Relaxed structures from a DFT study of gaseous WF5(NEt2); name: (diethylamido)pentafluorotungsten

They can include metastable forms and fragments. An ion may have rearranged or come apart. Learned potentials proposed many of the starting structures.

The neutral form of WF5(NEt2) (4 C, 5 F, 10 H, 1 N and 1 W atoms, singlet), relaxed in ωB97X-D3(BJ):
21
pbc="F F F"
W -0.535 1.95 0.205
F -2.045 1.679 -0.84
F 0.363 2.43 -1.35
F -1.033 3.754 0.396
F -1.465 1.596 1.776
F 0.96 2.284 1.254
C 2.065 -0.737 1.028
C 0.544 -0.662 1.116
N -0.033 0.121 0.012
C -0.194 -0.616 -1.251
C -1.46 -1.467 -1.26
H 2.395 -1.214 0.093
H 2.457 -1.333 1.867
H 2.506 0.268 1.082
H 0.238 -0.201 2.066
H 0.096 -1.669 1.091
H 0.702 -1.239 -1.399
H -0.217 0.111 -2.076
H -1.451 -2.216 -0.454
H -2.352 -0.835 -1.139
H -1.542 -2.003 -2.218

The cation of WF5(NEt2) (4 C, 5 F, 10 H, 1 N and 1 W atoms, charge +1, doublet), relaxed in ωB97X-D3(BJ):
21
pbc="F F F"
W 0.353 2.039 0.731
F 1.573 1.262 1.835
F -0.952 1.622 1.931
F 0.634 3.722 1.326
F 1.599 2.083 -0.595
F -0.919 2.512 -0.482
C 1.646 -1.683 0.614
C 0.231 -1.118 0.855
N 0.008 0.043 0.016
C -0.461 -0.216 -1.332
C -1.998 -0.347 -1.343
H 1.778 -2 -0.431
H 1.773 -2.562 1.261
H 2.422 -0.949 0.869
H 0.111 -0.83 1.908
H -0.524 -1.879 0.6
H -0.003 -1.154 -1.683
H -0.145 0.607 -1.988
H -2.333 -1.18 -0.709
H -2.484 0.579 -1.009
H -2.311 -0.55 -2.377

The anion of WF5(NEt2) (4 C, 5 F, 10 H, 1 N and 1 W atoms, charge -1, doublet), relaxed in ωB97X-D3(BJ):
21
pbc="F F F"
W -0.894 1.598 0.93
F -2.546 1.267 0.021
F -0.319 2.786 -0.454
F -1.747 3.126 1.816
F -1.51 0.487 2.36
F 0.715 2.006 1.884
C 2.287 -0.564 0.623
C 0.795 -0.879 0.754
N -0.044 0.075 0.044
C -0.198 -0.192 -1.378
C -1.279 -1.236 -1.669
H 2.61 -0.581 -0.431
H 2.896 -1.301 1.176
H 2.488 0.438 1.029
H 0.509 -0.863 1.818
H 0.593 -1.906 0.392
H 0.768 -0.521 -1.81
H -0.457 0.753 -1.88
H -1.045 -2.201 -1.191
H -2.245 -0.883 -1.279
H -1.377 -1.411 -2.755

The neutral form of WF4(NEt2) (4 C, 4 F, 10 H, 1 N and 1 W atoms, doublet), relaxed in ωB97X-D3(BJ):
20
pbc="F F F"
W 1.477 -0.797 -1.26
F 0.67 -1.585 -2.734
F 1.631 0.819 -2.259
F 1.45 -2.484 -0.373
F 3.147 -0.477 -0.521
C 0.233 -0.728 2.263
C -0.503 -0.863 0.936
N 0.156 -0.085 -0.134
C -0.322 1.311 -0.233
C -1.529 1.426 -1.156
H 0.319 0.326 2.571
H -0.301 -1.273 3.056
H 1.247 -1.148 2.181
H -0.553 -1.917 0.635
H -1.54 -0.498 1.021
H -0.57 1.649 0.786
H 0.495 1.945 -0.597
H -1.896 2.464 -1.181
H -1.255 1.133 -2.18
H -2.356 0.78 -0.82

The cation of WF4(NEt2) (4 C, 4 F, 10 H, 1 N and 1 W atoms, charge +1, singlet), relaxed in ωB97X-D3(BJ):
20
pbc="F F F"
W 1.46 -0.785 -1.237
F 0.838 -0.305 -2.889
F 2.69 0.54 -1.473
F 0.943 -2.494 -1.609
F 2.604 -1.547 -0.029
C 0.27 -0.433 2.317
C -0.347 -0.891 1.005
N 0.182 -0.098 -0.151
C -0.367 1.275 -0.397
C -1.717 1.212 -1.092
H 0.047 0.622 2.531
H -0.154 -1.036 3.133
H 1.36 -0.578 2.318
H -0.138 -1.955 0.812
H -1.44 -0.766 0.978
H -0.414 1.759 0.59
H 0.369 1.833 -0.996
H -2.081 2.238 -1.246
H -1.637 0.729 -2.077
H -2.466 0.678 -0.489

The anion of WF4(NEt2) (4 C, 4 F, 10 H, 1 N and 1 W atoms, charge -1, triplet), relaxed in ωB97X-D3(BJ):
20
pbc="F F F"
W -1.149 -0.243 -1.774
F -1.593 -2.045 -2.278
F -2.886 -0.154 -0.756
F -1.623 1.375 -2.699
F 0.51 -0.35 -2.914
C -0.884 -1.142 1.924
C -0.708 0.171 1.161
N -0.106 -0.028 -0.157
C 1.358 -0.037 -0.146
C 1.947 1.366 -0.291
H -1.568 -1.798 1.364
H 0.077 -1.669 2.047
H -1.31 -0.967 2.928
H -0.081 0.871 1.748
H -1.692 0.642 1.031
H 1.714 -0.504 0.794
H 1.714 -0.66 -0.977
H 3.05 1.344 -0.247
H 1.585 2.038 0.506
H 1.645 1.787 -1.262
